Relaxed surfaces of YBa2Cu2CoO7 (Ima2)

Miller indices refer to the conventional cell with roughly a = 23.5 Å, b = 5.5 Å, c = 5.5 Å. A slab's termination, or an adsorbate's site, needn't be the most stable one. Unless it was free, the lattice is the bulk crystal's, which may come from another functional.

A (100) slab (4 Ba, 2 Co, 4 Cu, 14 O and 2 Y atoms, net moment 0.2 μB), relaxed in r2SCAN with the first 8 atoms held:
26
Lattice="5.4688 0 0 0.0046 5.5016 0 0 0 25.7296" pbc="T T F"
O 2.683 0.163 11.997
O 5.406 2.575 11.993
Ba 5.46 0.002 12.628
Ba 2.726 2.748 12.625
Cu 2.733 0.002 14.706
Cu 5.469 2.748 14.706
O 1.365 4.129 14.823
O 4.099 4.122 14.825
Ba 2.853 2.769 8.118
Ba 0.123 5.476 8.12
O 2.732 0.267 8.446
O 5.461 2.475 8.451
O 1.897 3.636 10.162
O 4.64 4.617 10.164
Co 0.138 2.975 10.277
Co 2.879 5.27 10.276
O 1.38 1.389 14.699
O 4.115 1.361 14.702
Y 2.732 2.764 16.366
Y 5.468 5.487 16.366
O 1.364 1.373 17.568
O 4.098 1.376 17.571
O 1.368 4.124 17.612
O 4.103 4.127 17.611
Cu 2.731 0.002 17.883
Cu 5.468 2.747 17.883

A (611) slab (16 Ba, 8 Co, 16 Cu, 56 O and 8 Y atoms, net moment 0.9 μB), relaxed in r2SCAN with the first 42 atoms held:
104
Lattice="7.754 0 0 -0.0697 16.7236 0 0 0 26.8041" pbc="T T F"
O -0.057 16.415 11.676
O 3.82 16.379 11.667
Ba 0.006 2.622 11.812
Ba 3.884 2.616 11.813
Cu 1.883 16.494 11.763
Cu 5.757 16.497 11.761
Co 5.469 5.731 11.997
Y -0.047 14.023 12.069
Y 3.83 14.023 12.069
Co 2.044 5.421 12.317
Ba -0.016 8.712 12.319
Ba 3.859 8.713 12.313
Cu 1.906 11.551 12.375
Cu 5.78 11.553 12.373
O -0.034 11.641 12.452
O 3.843 11.651 12.488
O 3.858 5.04 12.71
O 1.88 15.037 13.05
O 5.775 15.061 13.073
O 1.848 7.021 13.15
O 5.956 6.851 13.332
O 5.748 1.837 13.53
O 1.073 4.301 13.472
O 2.102 1.661 13.705
O 5.799 10.286 13.849
O 1.903 10.31 13.872
O -0.034 13.678 14.453
O 3.843 13.714 14.461
Cu 1.903 13.796 14.547
Cu 5.783 13.794 14.549
Ba -0.039 16.639 14.599
Ba 3.836 16.645 14.598
Co 1.615 3.03 14.783
Y -0.024 11.323 14.855
Y 3.853 11.322 14.855
Co 5.944 2.72 15.103
Ba 0.006 6.012 15.098
Ba 3.884 6.011 15.105
Cu 1.926 8.853 15.159
O 3.866 8.941 15.238
Cu 5.806 8.85 15.161
O -0.011 8.95 15.274
O 5.755 6.971 8.131
O 1.635 10.17 8.175
O 1.875 15.896 8.579
O 5.752 15.872 8.563
O 2.224 7.169 8.722
O 0.016 2.29 8.794
O 3.891 2.341 8.832
Cu 1.944 2.345 8.958
Cu 5.84 2.354 8.959
Ba 3.953 5.369 9.029
Ba 0.083 5.603 9.013
Co 1.578 8.729 9.206
Y -0.069 16.685 9.316
Y 3.824 16.685 9.321
Co 5.781 8.175 9.387
Ba 3.587 11.433 9.456
Ba 7.588 11.413 9.581
Cu 1.871 14.346 9.634
Cu 5.747 14.332 9.635
O 7.658 8.225 9.721
O 3.811 14.288 9.749
O 7.687 14.278 9.753
O 5.464 9.854 10.038
O 5.81 1.14 10.472
O 1.951 1.165 10.502
O 1.833 4.647 10.718
O 5.001 7.075 10.735
O 6.029 4.478 10.838
O 2.029 9.651 10.772
O 1.875 12.955 11.026
O 5.758 12.984 11.063
O 0.009 2.333 15.511
O 1.919 12.432 15.934
O 5.794 12.409 15.918
O 5.756 4.26 16.006
O 2.167 4.077 16.128
O 4.913 1.55 16.213
O 1.939 7.473 16.43
O 5.797 7.497 16.455
O 5.953 15.591 16.58
O 1.793 15.652 16.576
O -0.016 11.097 17.184
O 3.862 11.068 17.18
Cu 1.924 11.015 17.31
Cu 5.801 11.01 17.311
Ba -0.016 13.884 17.27
Ba 3.903 13.896 17.261
Co 5.544 0.355 17.622
Y -0.012 8.651 17.603
Y 3.874 8.655 17.598
Co 2.438 0.122 17.807
Ba 0.108 3.333 17.892
Ba 4.019 3.332 17.897
Cu 1.953 6.3 18.002
Cu 5.821 6.301 18.004
O 0.009 6.315 18.114
O 3.886 6.33 18.155
O 2.011 1.716 18.311
O 1.926 9.463 18.355
O 5.808 9.472 18.373
O 3.933 16.242 18.386
O 6.084 1.641 18.648

A (411) slab (16 Ba, 8 Co, 16 Cu, 56 O and 8 Y atoms, net moment 0.4 μB), relaxed in r2SCAN with the first 52 atoms held:
104
Lattice="7.754 0 0 3.8306 14.2969 0 0 0 30.9235" pbc="T T F"
Co 5.944 3.802 12.53
Ba 3.906 0.959 12.58
Ba 7.785 0.953 12.583
O 7.758 3.505 12.99
O 5.748 5.534 13.036
O 3.866 12.317 13.016
O 7.743 12.354 13.017
O 5.804 8.901 13.102
O 9.699 8.872 13.084
Cu 9.683 12.449 13.088
Cu 5.803 12.451 13.085
O 2.102 5.402 13.247
O 4.974 2.929 13.881
Y 3.876 10.085 13.87
Y 7.753 10.084 13.869
O 1.894 0.523 14.418
O 6.003 0.385 14.624
Cu 5.826 7.722 14.648
O 9.681 11.27 14.634
Cu 9.706 7.72 14.651
O 3.889 7.839 14.743
O 7.767 7.823 14.709
O 5.822 11.299 14.652
Ba 3.906 4.924 15.143
Ba 7.785 4.924 15.149
Co 5.515 1.938 15.414
Co 2.09 1.696 15.788
Ba 3.883 13.149 15.839
Ba 7.761 13.144 15.841
O 3.904 1.399 16.248
O 1.894 3.427 16.294
O 5.845 6.766 16.343
O 3.89 10.248 16.276
O 7.766 10.211 16.275
Cu 5.829 10.343 16.347
Cu 9.703 10.345 16.344
O 1.95 6.794 16.361
O 6.003 3.296 16.506
O 1.12 0.823 17.14
Y 3.9 7.978 17.128
Y 7.777 7.979 17.128
O 9.625 12.714 17.676
Cu 1.973 5.615 17.907
Cu 5.853 5.614 17.91
O 5.827 9.164 17.893
O 9.722 9.192 17.911
O 5.979 12.575 17.883
O 3.913 5.717 17.968
O 7.79 5.733 18.001
Ba 3.931 2.818 18.408
Ba 7.806 2.818 18.402
Co 5.492 14.128 18.673
O 1.869 4.244 8.441
Ba 3.857 2.922 9.301
Ba 7.791 2.842 9.388
Co 2.033 5.561 9.593
O 3.91 0.031 9.66
O 0.037 0.073 9.671
Cu 1.979 0.037 9.79
Cu 5.844 0.043 9.791
O 3.757 5.31 9.967
O 9.646 7.178 10.137
O 5.812 11.229 10.061
O 9.688 11.246 10.068
O 8.339 4.96 10.642
Y 3.871 12.123 10.665
Y 7.753 12.126 10.663
O 5.743 2.741 11.09
O 2.085 2.595 11.245
Cu 5.811 9.935 11.425
Cu 9.695 9.881 11.375
O 3.883 9.926 11.54
O 7.745 9.923 11.552
O 5.787 13.548 11.568
O 9.677 13.573 11.587
Ba 3.878 7.082 11.82
Ba 7.762 7.14 11.885
Co 1.559 4.112 12.099
Ba 7.847 10.936 19.062
Ba 3.906 10.957 19.075
Co 9.769 13.86 19.072
O 1.987 4.491 19.406
O 5.84 4.524 19.424
O 3.916 8.143 19.453
O 7.779 8.161 19.454
O 3.852 13.593 19.546
Cu 5.847 8.135 19.58
Cu 9.728 8.186 19.636
O 5.835 1.283 19.71
O 2.18 1.082 19.88
Y 3.915 5.936 20.327
Y 7.795 5.938 20.329
O 8.422 13.177 20.276
O 1.974 6.812 20.935
O 5.855 6.836 20.942
O 9.868 10.876 20.904
Cu 1.996 3.74 21.231
Cu 5.873 3.756 21.235
O 7.806 3.694 21.317
O 3.934 3.736 21.36
Ba 7.829 0.962 21.532
Ba 4.083 1.031 21.641
Co 9.515 12.435 21.561
O 9.875 13.803 22.599

A (211) slab (12 Ba, 6 Co, 12 Cu, 42 O and 6 Y atoms, net moment 0.1 μB), relaxed in r2SCAN with the first 32 atoms held:
78
Lattice="7.754 0 0 -0.0232 12.6187 0 0 0 26.8705" pbc="T T F"
O 3.889 0.743 11.315
O 0.013 0.779 11.306
Cu 1.952 0.889 11.35
Cu 5.826 0.891 11.346
Ba 0.006 7.962 11.586
Ba 3.884 7.964 11.592
O 5.748 3.524 12.022
O 2.102 3.443 12.258
O 1.945 10.052 12.27
O 5.804 10.084 12.28
Co 1.615 5.147 12.62
Y -0.001 11.425 12.715
Y 3.876 11.426 12.715
Co 5.944 5.01 13.043
O 1.95 0.15 13.148
O 5.748 6.814 13.085
O 5.845 0.182 13.158
O 2.102 6.741 13.323
O 0.004 4.842 13.565
Ba 0.031 2.271 13.83
Ba 3.906 2.276 13.826
Cu 1.952 9.343 14.081
Cu 5.826 9.344 14.078
O 0.013 9.458 14.11
O 3.889 9.482 14.139
O 4.974 4.516 14.574
O 0.012 12.169 15.007
O 3.89 12.205 14.998
Cu 1.949 12.316 15.039
Cu 5.829 12.315 15.042
Ba 0.031 6.771 15.284
Ba 3.906 6.769 15.278
Ba 0.008 9.215 8.051
O 1.871 4.693 8.599
O 1.817 11.248 8.603
O 5.938 11.241 8.6
O 5.986 4.74 8.697
Co 5.447 6.3 9.165
Y 3.873 12.404 9.192
Y -0.004 12.545 9.246
Co 1.97 6.164 9.435
O 1.984 1.291 9.464
O 5.791 1.279 9.454
O 1.689 7.905 9.503
O 6.121 7.901 9.509
Ba 3.914 3.394 9.943
O 3.819 6.073 9.885
Ba 0.005 3.441 9.974
Cu 1.946 10.481 10.365
Cu 5.812 10.485 10.367
O 0.002 10.607 10.466
O 3.878 10.647 10.483
O 0.984 5.671 10.93
O 1.926 2.253 15.829
O 1.928 8.918 15.913
O 5.866 8.888 15.91
O 5.982 2.166 16.004
Co 5.51 3.9 16.334
Y 0.017 10.183 16.471
Y 3.904 10.174 16.462
O 1.786 5.352 16.631
O 5.825 11.64 16.799
O 1.968 11.676 16.806
Co 2.21 3.657 16.986
O 6.254 5.364 16.99
O 3.965 3.556 17.338
Ba 3.955 0.902 17.445
Ba 0.106 0.984 17.479
O 3.91 8.232 17.673
O 0.053 8.07 17.81
Cu 5.827 8.223 17.828
Cu 2.007 8.274 17.843
O 1.227 3.193 18.41
O 0.024 11.104 18.605
O 3.903 11.14 18.635
Ba 0.222 5.57 18.725
Cu 1.967 10.949 18.716
Cu 5.838 10.95 18.717
